Relaxed surfaces of ISe26Mg26Li (F-43m)

Miller indices refer to the conventional cell with roughly a = 17.8 Å. A slab's termination, or an adsorbate's site, needn't be the most stable one. Unless it was free, the lattice is the bulk crystal's, which may come from another functional.

A (110) slab (2 I, 2 Li, 52 Mg and 52 Se atoms), relaxed in r2SCAN with the first 36 atoms held:
108
Lattice="12.6521 0 0 0 17.8928 0 0 0 24.9244" pbc="T T F"
I 0 0 11.438
Mg 6.326 1.482 11.438
Mg 2.376 1.68 11.438
Mg 10.276 1.68 11.438
Se 0 5.963 11.438
Se 4.22 5.962 11.438
Se 8.432 5.962 11.438
Mg 2.1 7.462 11.438
Mg 6.326 7.464 11.438
Mg 10.552 7.462 11.438
Se 0 11.93 11.438
Se 4.238 11.943 11.438
Se 8.415 11.943 11.438
Mg 2.145 13.359 11.438
Li 6.326 13.42 11.438
Mg 10.507 13.359 11.438
Se 4.238 17.867 11.438
Se 8.414 17.867 11.438
Se 6.326 2.984 13.544
Se 2.11 8.946 13.548
Se 10.542 8.946 13.548
Se 6.326 8.972 13.526
Mg 0 10.431 13.538
Mg 4.193 10.463 13.486
Mg 8.459 10.463 13.486
Se 2.137 14.896 13.539
Se 6.326 14.896 13.527
Se 10.515 14.896 13.539
Se 2.101 2.997 13.576
Se 10.551 2.997 13.576
Mg 0 4.534 13.584
Mg 4.211 4.473 13.553
Mg 8.441 4.473 13.553
Mg 4.278 16.376 13.572
Mg 8.374 16.376 13.572
Mg 0 16.212 13.815
Se 0 5.884 7.111
Se 4.226 5.904 7.104
Se 8.427 5.904 7.104
Se 4.251 11.78 7.136
Se 8.402 11.78 7.136
Se 0 11.855 7.148
Se 4.218 17.823 7.107
Se 8.435 17.823 7.107
Se 0 17.876 7.064
Mg 6.326 1.141 7.637
Mg 2.134 1.151 7.633
Mg 10.518 1.151 7.633
Mg 2.109 7.113 7.633
Mg 6.326 7.145 7.628
Mg 10.543 7.113 7.633
Mg 2.159 12.989 7.66
Mg 6.326 13.044 7.736
Mg 10.493 12.989 7.66
Mg 0 16.184 8.919
Mg 4.244 4.543 9.248
Mg 8.408 4.543 9.248
Mg 4.272 16.404 9.237
Mg 8.38 16.404 9.237
Se 2.118 3.046 9.312
Se 10.534 3.046 9.312
Mg 0 4.545 9.272
Mg 0 10.454 9.284
Mg 4.219 10.475 9.333
Mg 8.434 10.475 9.333
Se 2.142 14.908 9.333
Se 10.51 14.908 9.333
Se 6.326 3.009 9.352
Se 2.106 8.962 9.352
Se 6.326 8.966 9.37
Se 10.546 8.962 9.352
Se 6.326 14.939 9.365
Mg 6.326 7.282 15.432
Se 4.203 0.033 15.616
Se 8.449 0.033 15.616
Se 0 11.945 15.647
Se 4.237 11.998 15.59
Se 8.415 11.998 15.59
Se 0 0.009 15.683
Mg 6.326 1.506 15.726
Se 0 5.941 15.685
Se 4.195 5.965 15.673
Se 8.457 5.965 15.673
Mg 2.041 7.414 15.676
Mg 10.611 7.414 15.676
Mg 2.104 13.473 15.713
Mg 10.548 13.473 15.713
Mg 6.326 13.566 15.692
Mg 2.097 1.555 15.807
Mg 10.555 1.555 15.807
Mg 0 10.048 17.318
Mg 3.937 10.223 17.26
Mg 8.715 10.223 17.26
Mg 4.162 4.012 17.372
Mg 8.49 4.012 17.372
Mg 0 16.078 17.442
Mg 4.221 16.094 17.352
Mg 8.432 16.094 17.352
Li 0 4.13 17.499
Se 6.326 2.891 17.85
Se 2.087 2.868 17.904
Se 10.565 2.868 17.904
Se 2.076 8.793 17.885
Se 10.576 8.793 17.885
Se 2.121 14.824 17.866
Se 10.532 14.824 17.866
Se 6.326 14.853 17.89
I 6.326 8.904 17.979

A (110) slab (2 I, 2 Li, 52 Mg and 52 Se atoms), relaxed in r2SCAN:
108
Lattice="12.6521 0 0 0 17.8928 0 0 0 25.399" pbc="T T F"
Se 6.326 14.887 7.144
Se 6.326 3.039 7.319
Se 2.124 3.084 7.31
Se 10.528 3.084 7.31
Se 2.116 8.903 7.33
Se 6.326 8.894 7.315
Se 10.536 8.903 7.33
Se 2.21 14.783 7.287
Se 10.442 14.783 7.287
Mg 0 15.727 7.627
Mg 4.248 4.312 7.837
Mg 8.404 4.312 7.837
Mg 4.309 16.057 7.831
Mg 8.343 16.057 7.831
Mg 0 4.269 7.915
Mg 0 10.104 7.877
Mg 4.226 10.143 7.881
Mg 8.426 10.143 7.881
Li 6.326 13.508 9.302
Mg 6.326 1.587 9.427
Mg 2.355 1.776 9.443
Mg 10.297 1.776 9.443
Mg 2.18 13.387 9.437
Mg 10.472 13.387 9.437
I 0 0.047 9.456
Se 4.23 0.074 9.539
Se 8.422 0.074 9.539
Mg 2.111 7.571 9.489
Mg 6.326 7.572 9.466
Mg 10.541 7.571 9.489
Se 0 6.089 9.647
Se 4.221 6.079 9.638
Se 8.431 6.079 9.638
Se 0 12.002 9.568
Se 4.278 11.989 9.57
Se 8.375 11.989 9.57
Se 6.326 14.983 11.506
Se 2.085 3.069 11.626
Se 6.326 3.061 11.596
Se 10.568 3.069 11.626
Se 2.11 9.033 11.643
Se 6.326 9.023 11.641
Se 10.542 9.033 11.643
Mg 4.21 10.537 11.646
Mg 8.442 10.537 11.646
Se 2.146 14.954 11.563
Se 10.507 14.954 11.563
Mg 4.204 4.544 11.722
Mg 8.448 4.544 11.722
Mg 0 10.519 11.696
Mg 4.275 16.469 11.685
Mg 8.377 16.469 11.685
Mg 0 4.632 11.791
Mg 0 16.255 11.911
Mg 6.326 7.309 13.488
Mg 6.326 13.578 13.608
Mg 6.326 1.573 13.704
Mg 2.051 7.523 13.714
Mg 10.601 7.523 13.714
Mg 2.122 13.49 13.677
Mg 10.53 13.49 13.677
Se 0 0.077 13.758
Se 4.216 0.087 13.756
Se 8.436 0.087 13.756
Mg 2.116 1.59 13.753
Mg 10.536 1.59 13.753
Se 4.181 6.008 13.836
Se 8.472 6.008 13.836
Se 0 12.007 13.803
Se 4.241 12.015 13.773
Se 8.411 12.015 13.773
Se 0 6.036 13.893
Se 2.049 3.043 15.829
Se 10.604 3.043 15.829
Se 6.326 3.055 15.831
Se 2.105 15.025 15.761
Se 6.326 15.036 15.752
Se 10.547 15.025 15.761
Se 2.096 9.02 15.86
I 6.326 8.993 15.943
Se 10.556 9.02 15.86
Mg 0 16.518 15.933
Mg 4.215 16.518 15.91
Mg 8.437 16.518 15.91
Mg 4.146 4.441 15.962
Mg 8.506 4.441 15.962
Mg 0 10.534 15.972
Mg 3.971 10.722 15.956
Mg 8.681 10.722 15.956
Li 0 4.561 16.097
Mg 2.1 1.197 17.518
Mg 6.326 1.158 17.522
Mg 10.552 1.197 17.518
Mg 6.326 13.215 17.484
Mg 2.017 7.111 17.568
Mg 10.635 7.111 17.568
Mg 2.078 13.258 17.562
Mg 10.574 13.258 17.562
Mg 6.326 6.781 17.772
Se 4.116 5.836 18.112
Se 8.537 5.836 18.112
Se 0 11.985 18.08
Se 4.202 12.03 18.089
Se 8.45 12.03 18.089
Se 0 17.84 18.084
Se 4.21 17.849 18.069
Se 8.442 17.849 18.069
Se 0 5.941 18.255

A (331) slab (3 I, 3 Li, 78 Mg and 78 Se atoms), relaxed in r2SCAN with the first 54 atoms held:
162
Lattice="12.6521 0 0 6.326 27.5746 0 0 0 25.6724" pbc="T T F"
Mg 4.211 7.742 11.32
Mg 8.441 7.742 11.32
Mg 12.652 7.807 11.336
Mg 10.537 16.93 11.308
Mg 14.767 16.93 11.308
Mg 6.326 16.982 11.265
Mg 8.471 26.064 11.328
Li 12.652 26.123 11.314
Mg 16.833 26.064 11.328
Se 4.225 15.488 11.625
Se 8.427 15.488 11.625
Se 2.101 6.31 11.681
Se 6.326 6.29 11.653
Se 10.551 6.31 11.681
Se 12.652 15.483 11.658
Se 6.326 24.673 11.656
Se 10.564 24.686 11.653
Se 14.741 24.686 11.653
Mg 6.326 10.881 12.465
Mg 4.278 1.916 12.712
Mg 8.374 1.916 12.712
Mg 10.604 11.096 12.665
Mg 14.7 11.096 12.665
Mg 8.426 20.324 12.681
Mg 12.652 20.327 12.68
Mg 16.878 20.324 12.681
Se 2.137 0.468 13.021
Se 6.326 0.465 13.008
Se 10.515 0.468 13.021
Mg 12.652 1.812 12.987
Se 4.189 9.663 13.035
Se 8.463 9.663 13.035
Se 12.652 9.666 13.048
Se 6.326 18.865 13.025
Se 10.546 18.865 13.025
Se 14.758 18.865 13.025
Mg 3.95 14.697 14.007
Mg 8.703 14.697 14.007
Mg 6.326 23.696 14.044
Mg 10.519 23.716 13.986
Mg 14.785 23.716 13.986
Mg 6.326 5.317 14.061
Mg 2.133 5.361 14.104
Mg 10.519 5.361 14.104
Mg 12.652 14.504 14.053
Se 4.216 3.87 14.392
Se 8.436 3.87 14.392
Se 12.652 3.9 14.407
Se 10.564 13.037 14.399
Se 14.74 13.037 14.399
I 6.326 13.062 14.393
Se 8.436 22.253 14.394
Se 12.652 22.273 14.367
Se 16.868 22.253 14.394
Se 2.124 5.184 7.429
Se 6.326 5.152 7.428
Se 10.528 5.184 7.429
Se 4.238 14.299 7.385
Se 8.414 14.299 7.385
Se 12.652 14.328 7.44
Li 6.326 15.567 7.487
Se 10.572 23.384 7.473
Se 14.732 23.384 7.473
Se 6.326 23.479 7.472
Mg 4.245 6.464 7.62
Mg 8.407 6.464 7.62
Mg 12.652 6.439 7.719
Mg 10.494 15.512 7.659
Mg 14.81 15.512 7.659
Mg 8.483 24.633 7.731
Mg 16.821 24.633 7.731
Mg 12.652 24.682 7.774
Se 12.652 27.089 8.492
Se 4.215 8.722 8.762
Se 8.437 8.722 8.762
Se 12.652 8.732 8.761
Se 6.326 17.806 8.763
Se 10.535 17.853 8.78
Se 14.769 17.853 8.78
Se 8.517 26.975 8.775
Se 16.787 26.975 8.775
Mg 6.326 10.098 8.926
Mg 10.546 10.085 9.086
Mg 14.758 10.085 9.086
Mg 8.386 19.141 9.075
Mg 16.919 19.141 9.075
Mg 12.652 19.152 9.094
Mg 12.652 0.415 9.166
Mg 4.303 0.72 9.171
Mg 8.349 0.72 9.171
Mg 4.238 13.646 9.8
Mg 8.414 13.646 9.8
Mg 6.326 4.405 9.924
Mg 2.369 4.58 9.895
Mg 10.283 4.58 9.895
Mg 12.652 13.606 9.901
Mg 6.326 22.728 9.956
Mg 10.543 22.76 9.996
Mg 14.761 22.76 9.996
I 12.652 2.927 10.204
Se 6.326 12.155 10.233
Se 4.241 2.924 10.259
Se 8.411 2.924 10.259
Se 10.523 12.2 10.289
Se 14.781 12.2 10.289
Se 8.436 21.308 10.265
Se 12.652 21.31 10.28
Se 16.868 21.308 10.265
Mg 12.652 27.293 15.52
Se 2.086 7.33 15.627
Se 6.326 7.31 15.64
Se 10.566 7.33 15.627
Mg 4.185 8.745 15.637
Mg 8.467 8.745 15.637
Li 12.652 8.774 15.625
Mg 6.326 18.03 15.555
Mg 10.548 17.995 15.577
Mg 14.756 17.995 15.577
Se 10.569 25.708 15.601
Se 14.735 25.708 15.601
Mg 8.436 27.185 15.571
Mg 16.868 27.185 15.571
Se 4.226 16.534 15.704
Se 8.426 16.534 15.704
Se 12.652 16.506 15.655
Se 6.326 25.677 15.652
Mg 12.652 21.019 16.681
Mg 8.419 21.215 16.92
Mg 16.885 21.215 16.92
Mg 4.222 2.842 16.986
Mg 8.43 2.842 16.986
Mg 12.652 2.844 17.018
Se 12.652 10.643 17.138
Mg 10.604 11.996 17.059
Mg 14.701 11.996 17.059
Se 2.109 1.441 17.187
Se 10.543 1.441 17.187
Se 4.184 10.635 17.236
Se 8.468 10.635 17.236
Se 6.326 19.854 17.216
Se 10.534 19.857 17.22
Se 14.77 19.857 17.22
Se 6.326 1.443 17.256
Mg 6.326 11.809 17.614
Mg 2.097 5.912 17.728
Mg 10.555 5.912 17.728
Mg 10.303 24.421 17.711
Mg 15.001 24.421 17.711
Mg 6.326 5.849 17.761
Mg 4.208 15.026 17.795
Mg 8.444 15.026 17.795
Mg 12.652 15.026 17.771
Mg 6.326 24.255 17.776
Se 4.2 4.868 18.538
Se 8.452 4.868 18.538
Se 12.652 4.871 18.545
Se 10.543 14.068 18.596
Se 14.761 14.068 18.596
Se 8.409 23.204 18.603
Se 16.895 23.204 18.603
Se 6.326 14.111 18.675
I 12.652 23.311 18.72

A (111) slab (2 I, 2 Li, 52 Mg and 52 Se atoms), relaxed in r2SCAN with the first 54 atoms held:
108
Lattice="12.6521 0 0 0 21.9141 0 0 0 24.6504" pbc="T T F"
Mg 2.133 3.709 10.748
Mg 6.326 3.652 10.724
Mg 10.519 3.709 10.748
Li 0 7.305 10.713
Mg 4.181 7.255 10.748
Mg 8.471 7.255 10.748
Mg 2.048 10.95 10.748
Mg 10.604 10.95 10.748
Mg 0 14.609 10.724
Mg 4.193 14.666 10.748
Mg 8.459 14.666 10.748
Mg 2.145 18.212 10.748
Mg 10.507 18.212 10.748
Li 6.326 18.262 10.713
Mg 4.278 21.907 10.748
Mg 8.374 21.907 10.748
Mg 0 0 11.041
Mg 6.326 10.957 11.041
Se 4.216 2.434 11.573
Se 8.436 2.434 11.573
Se 0 2.468 11.576
Se 2.089 6.099 11.565
Se 6.326 6.088 11.573
Se 10.564 6.099 11.565
Se 0 9.716 11.565
Se 4.189 9.723 11.576
Se 8.463 9.723 11.576
Se 2.11 13.391 11.573
Se 6.326 13.425 11.576
Se 10.542 13.391 11.573
Se 0 17.046 11.573
Se 4.238 17.056 11.565
Se 8.415 17.056 11.565
Se 2.137 20.68 11.576
Se 6.326 20.673 11.565
Se 10.515 20.68 11.576
Mg 2.133 6.073 14.092
Mg 10.519 6.073 14.092
Mg 0 9.768 14.092
Mg 4.193 17.03 14.092
Mg 8.459 17.03 14.092
Mg 6.326 20.725 14.092
Mg 0 2.442 14.151
Mg 4.226 2.44 14.153
Mg 8.426 2.44 14.153
Mg 6.326 6.077 14.153
Mg 4.211 9.736 14.151
Mg 8.441 9.736 14.151
Mg 2.1 13.397 14.153
Mg 6.326 13.399 14.151
Mg 10.552 13.397 14.153
Mg 0 17.034 14.153
Mg 2.115 20.693 14.151
Mg 10.537 20.693 14.151
Se 6.324 18.248 7.587
Se 12.633 7.332 7.767
I 0.021 21.667 7.927
Se 6.334 3.638 8.032
Mg 8.467 5.015 8.032
Se 2.079 10.945 8.045
Mg 12.509 12.105 7.953
Mg 4.248 12.161 8.041
Se 12.619 14.619 8.047
Mg 10.385 15.917 8.021
Mg 2.083 15.965 8.009
Se 4.174 21.836 8.041
Mg 6.304 1.155 8.133
Se 2.072 3.573 8.1
Se 10.555 3.6 8.065
Mg 4.176 4.97 8.06
Se 4.38 7.379 8.143
Se 8.314 7.409 8.136
Mg 2.172 8.418 8.086
Mg 10.481 8.585 8.063
I 6.484 10.854 8.091
Se 10.359 11.035 8.143
Se 4.222 14.65 8.069
Mg 6.486 15.825 8.066
Se 1.948 18.385 8.146
Se 10.71 18.351 8.145
Se 8.45 21.847 8.05
Se 8.459 14.402 8.153
Mg 8.469 19.29 8.185
Mg 12.642 4.966 8.325
Mg 4.208 19.287 8.281
Mg 10.502 1.182 8.651
Mg 2.169 1.164 8.845
Se 2.077 1.243 14.721
Se 6.349 1.256 14.776
Se 4.202 4.897 14.838
Se 6.326 8.549 14.84
Se 10.571 8.528 14.844
Se 4.236 19.449 14.753
Se 8.446 19.465 14.789
Se 12.626 19.484 14.755
Se 2.104 15.778 14.871
Se 10.549 1.346 15.087
Se 8.525 4.826 15.119
Se 12.572 4.85 15.065
Se 2.088 8.617 15.11
Se 0.071 12.134 15.139
Se 4.135 12.125 15.124
Se 8.435 12.273 15.126
Se 6.407 15.748 15.122
Se 10.477 15.737 15.154
Mg 10.556 3.677 16.034
Mg 2.095 10.94 16.042
Mg 8.428 14.626 16.059
